Relaxed structures from a DFT study of the aqueous cleavage of the Si-N bond of SiF-NH at a corner of the cage Si4(NH)6, whose other corners bear H (a cluster model of silicon nitride) by water (helped by H3PO4); 3 further explicit waters

They can include metastable forms and fragments. Learned potentials proposed many of the starting structures.

The reactants' complex (1 F, 20 H, 6 N, 8 O, 1 P and 4 Si atoms, singlet), relaxed in B3LYP-D4 in a continuum of water:
40
pbc="F F F"
F -2.92 0.309 -1.488
Si -1.614 1.011 -0.908
N -0.337 0.679 -2.165
Si 1.336 1.405 -1.757
N 1.019 3.069 -1.522
Si -0.175 3.482 -0.328
N 0.321 2.662 1.14
Si 0.579 0.937 1.038
N 1.695 0.664 -0.259
N -0.945 0.235 0.479
N -1.659 2.709 -0.834
O 2.905 -3.623 1.412
O 0.135 -1.987 -2.342
P 0.507 -2.842 -1.159
O -0.482 -2.538 0.071
O 1.94 -2.315 -0.67
O 0.512 -4.331 -1.339
O -3.631 1.514 1.012
O 1.57 -5.853 0.618
O -2.025 2.799 2.865
H -0.657 1.024 -3.081
H 2.227 1.077 -2.874
H 1.049 3.653 -2.362
H -0.341 4.929 -0.146
H 1.073 3.148 1.64
H 0.997 0.342 2.312
H 2.016 -0.312 -0.345
H -1.642 0.154 1.227
H -2.516 3.098 -0.432
H 2.469 -4.498 1.238
H 2.532 -3.313 2.252
H -0.205 -0.376 -2.271
H -0.652 -1.568 0.217
H 2.308 -2.784 0.142
H -4.094 0.775 1.432
H -3.144 1.966 1.742
H 2.144 -6.517 0.208
H 1.165 -5.351 -0.14
H -1.196 2.846 2.334
H -2.263 3.721 3.046

The products' complex (1 F, 20 H, 6 N, 8 O, 1 P and 4 Si atoms, singlet), relaxed in B3LYP-D4 in a continuum of water:
40
pbc="F F F"
F -0.457 0.508 -3.941
Si -0.309 0.611 -2.326
N -1.727 1.354 -1.705
Si -3.071 0.488 -0.991
N -2.845 -1.177 -1.401
Si -1.359 -1.878 -0.862
N -1.363 -1.696 0.858
Si -2.119 -0.483 1.772
N -3.045 0.512 0.743
N -0.801 0.568 2.521
N -0.117 -0.931 -1.626
O 3.462 0.105 -2.572
O 1.993 1.581 0.264
P 2.566 0.343 0.902
O 4.037 0.786 1.39
O 1.815 -0.281 2.045
O 2.799 -0.801 -0.176
O 1.05 1.51 -2.189
O -0.41 2.782 0.798
O 1.052 -2.891 2.121
H -1.922 2.3 -2.042
H -4.332 1.077 -1.472
H -3.115 -1.425 -2.355
H -1.202 -3.302 -1.206
H -0.629 -2.228 1.352
H -2.85 -0.952 2.963
H -3.54 1.288 1.188
H 0.165 0.166 2.415
H 0.852 -1.203 -1.445
H 2.648 0.638 -2.7
H -0.749 1.485 2.015
H 1.397 -1.964 2.124
H 4.515 0.093 1.875
H 3.431 -0.579 -3.259
H -0.946 0.77 3.517
H 1.422 1.592 -1.262
H 3.115 -0.486 -1.079
H 0.501 2.431 0.651
H -0.916 2.435 0.039
H 1.001 -3.143 3.055

An intermediate (1 F, 20 H, 6 N, 8 O, 1 P and 4 Si atoms, singlet), relaxed in B3LYP-D4 in a continuum of water:
40
pbc="F F F"
F 2.094 -1.984 0.239
Si 1.248 -0.55 0.529
N -0.331 -1.332 0.562
Si -1.327 -1.12 1.983
N -1.956 0.522 1.829
Si -0.727 1.742 1.967
N 0.234 1.53 3.371
Si 1.001 -0.034 3.483
N -0.3 -1.196 3.379
N 1.991 -0.254 2.069
N 0.34 1.267 0.594
O 1.877 0.01 -0.98
O -1.646 -0.824 -1.817
P -2.424 0.588 -1.88
O -1.414 1.698 -1.677
O -3.393 0.558 -0.602
O -3.259 0.595 -3.112
O 0.133 -1.582 -3.836
O 2.595 -1.601 -2.761
O 1.053 1.748 -2.559
H -0.202 -2.333 0.387
H -2.426 -2.094 2.046
H -2.753 0.695 2.452
H -1.229 3.112 1.8
H 0.777 2.34 3.678
H 1.789 -0.179 4.717
H -0.803 -1.342 4.26
H 2.755 -0.913 2.238
H 1.108 1.947 0.534
H 1.539 0.813 -1.583
H 2.264 -0.694 -1.656
H -1.169 -0.993 -0.944
H -0.216 1.392 -0.275
H -2.901 0.602 0.268
H -0.197 -2.424 -4.184
H -0.513 -1.32 -3.14
H 3.205 -1.177 -3.385
H 1.715 -1.648 -3.231
H 0.072 1.789 -2.356
H 1.395 2.643 -2.408

An intermediate (1 F, 20 H, 6 N, 8 O, 1 P and 4 Si atoms, singlet), relaxed in B3LYP-D4 in a continuum of water:
40
pbc="F F F"
F 2.207 0.208 -1.593
Si 0.912 -0.619 -0.816
N 0.502 0.765 0.205
Si -1.117 1.361 0.287
N -1.722 1.425 -1.452
Si -1.677 -0.209 -2.351
N -2.66 -1.203 -1.363
Si -2.202 -1.34 0.287
N -2.147 0.213 1.027
N -0.466 -1.785 0.137
N -0.044 -0.689 -2.279
O -0.182 3.19 -2.927
O 1.279 0.286 2.902
P 0.204 -0.483 3.825
O 0.039 -1.914 3.1
O 0.843 -0.633 5.17
O -1.144 0.176 3.732
O 2.412 2.89 -2.128
O 2.231 -3.07 2.169
O 1.97 -1.813 -0.312
H 1.182 1.52 0.079
H -1.173 2.717 0.84
H -2.685 1.794 -1.464
H -2.191 0.022 -3.704
H -3.651 -1.277 -1.6
H -2.969 -2.327 1.055
H -2.003 0.195 2.056
H 0.988 0.422 1.962
H 0.49 -0.435 -3.112
H 0.761 3.151 -2.623
H -0.446 4.117 -2.833
H -0.107 -1.896 1.098
H 0.905 -2.375 2.895
H -1.145 2.132 -1.992
H 2.416 1.934 -1.916
H 2.614 3.331 -1.289
H -0.357 -2.705 -0.304
H 2.192 -2.638 1.284
H 3.058 -2.759 2.567
H 2.88 -1.68 -0.62

An intermediate (1 F, 20 H, 6 N, 8 O, 1 P and 4 Si atoms, singlet), relaxed in B3LYP-D4 in a continuum of water:
40
pbc="F F F"
F -3.322 2.01 0.337
Si -1.891 1.574 -0.462
N -0.258 0.901 -1.444
Si 1.419 1.446 -1.047
N 1.283 3.139 -1.256
Si 0.017 3.908 -0.353
N 0.279 3.431 1.317
Si 0.433 1.766 1.68
N 1.589 1.07 0.623
N -1.159 0.974 1.136
N -1.477 3.198 -0.883
O 2.482 -2.502 -0.315
O -2.368 -2.285 -0.97
P -1.008 -2.611 -0.199
O -0.927 -1.797 1.077
O 0.074 -2.037 -1.236
O -0.901 -4.099 -0.061
O -2.698 0.427 -1.374
O 1.567 -1.581 2.129
O 1.625 -5.131 -0.129
H -0.474 1.128 -2.422
H 2.412 0.774 -1.893
H 2.167 3.654 -1.285
H -0.004 5.371 -0.488
H -0.206 3.99 2.024
H 0.593 1.452 3.103
H 1.924 0.142 0.898
H -1.879 1.126 1.856
H -2.266 3.831 -0.733
H 2.352 -3.479 -0.265
H 2.317 -2.19 0.606
H -0.257 -0.134 -1.412
H -1.036 -0.076 1.104
H 1.033 -2.167 -0.928
H -3.662 0.468 -1.271
H -2.506 -1.319 -1.139
H 1.704 -2.16 2.893
H 0.629 -1.725 1.844
H 1.718 -5.664 -0.933
H 0.683 -4.82 -0.13

An intermediate (1 F, 20 H, 6 N, 8 O, 1 P and 4 Si atoms, singlet), relaxed in B3LYP-D4 in a continuum of water:
40
pbc="F F F"
F 2.069 -2.045 0.335
Si 1.295 -0.55 0.587
N -0.325 -1.272 0.573
Si -1.351 -1.067 1.972
N -1.945 0.593 1.849
Si -0.693 1.786 2.048
N 0.229 1.506 3.467
Si 0.955 -0.08 3.557
N -0.375 -1.204 3.399
N 1.974 -0.3 2.172
N 0.381 1.333 0.691
O 1.977 0.083 -0.805
O -1.68 -0.787 -1.762
P -2.423 0.634 -1.862
O -1.357 1.724 -1.762
O -3.33 0.729 -0.555
O -3.295 0.626 -3.066
O 0.275 -1.073 -3.768
O 2.827 -1.653 -2.721
O 0.836 1.304 -2.795
H -0.218 -2.274 0.388
H -2.477 -2.013 1.978
H -2.745 0.761 2.469
H -1.185 3.168 1.941
H 0.777 2.293 3.819
H 1.701 -0.27 4.812
H -0.914 -1.342 4.258
H 2.723 -0.972 2.352
H 1.182 1.973 0.65
H 2.436 -0.586 -1.375
H 1.339 0.937 -1.994
H -1.162 -0.929 -0.901
H -0.124 1.459 -0.2
H -2.817 0.738 0.311
H -0.073 -1.268 -4.651
H -0.484 -1.153 -3.146
H 3.489 -1.282 -3.324
H 1.971 -1.55 -3.191
H -0.14 1.539 -2.396
H 0.676 0.484 -3.356

An intermediate (1 F, 20 H, 6 N, 8 O, 1 P and 4 Si atoms, singlet), relaxed in B3LYP-D4 in a continuum of water:
40
pbc="F F F"
F -0.855 3.038 -0.415
Si -0.129 1.702 0.195
N -0.075 1.285 1.874
Si 1.348 0.547 2.535
N 1.918 -0.655 1.386
Si 2.206 -0.11 -0.263
N 3.45 1.092 -0.067
Si 3.058 2.353 1.031
N 2.641 1.711 2.568
N 1.468 2.963 0.397
N 0.756 0.637 -0.842
O -4.798 -1.096 -2.426
O -0.469 -3.484 -0.784
P -1.507 -2.335 -1.111
O -2.794 -3.137 -1.67
O -1.047 -1.484 -2.259
O -1.866 -1.608 0.166
O 0.718 -3.19 1.495
O -1.763 0.896 -0.032
O -2.594 0.703 -2.513
H -0.95 0.909 2.243
H 1.071 -0.026 3.862
H 2.773 -1.091 1.751
H 2.621 -1.209 -1.149
H 3.97 1.372 -0.902
H 4.042 3.445 1.077
H 2.66 2.371 3.349
H 1.589 3.373 -0.537
H 0.173 0.006 -1.404
H -4.147 -0.37 -2.514
H -4.244 -1.863 -2.193
H 1.117 3.73 0.983
H -3.186 -3.755 -1.029
H -0.011 -3.384 0.121
H 1.056 -2.253 1.478
H 0.071 -3.214 2.217
H -1.8 -0.133 0.122
H -2.16 1.015 -0.948
H -1.978 -0.077 -2.582
H -2.333 1.326 -3.208
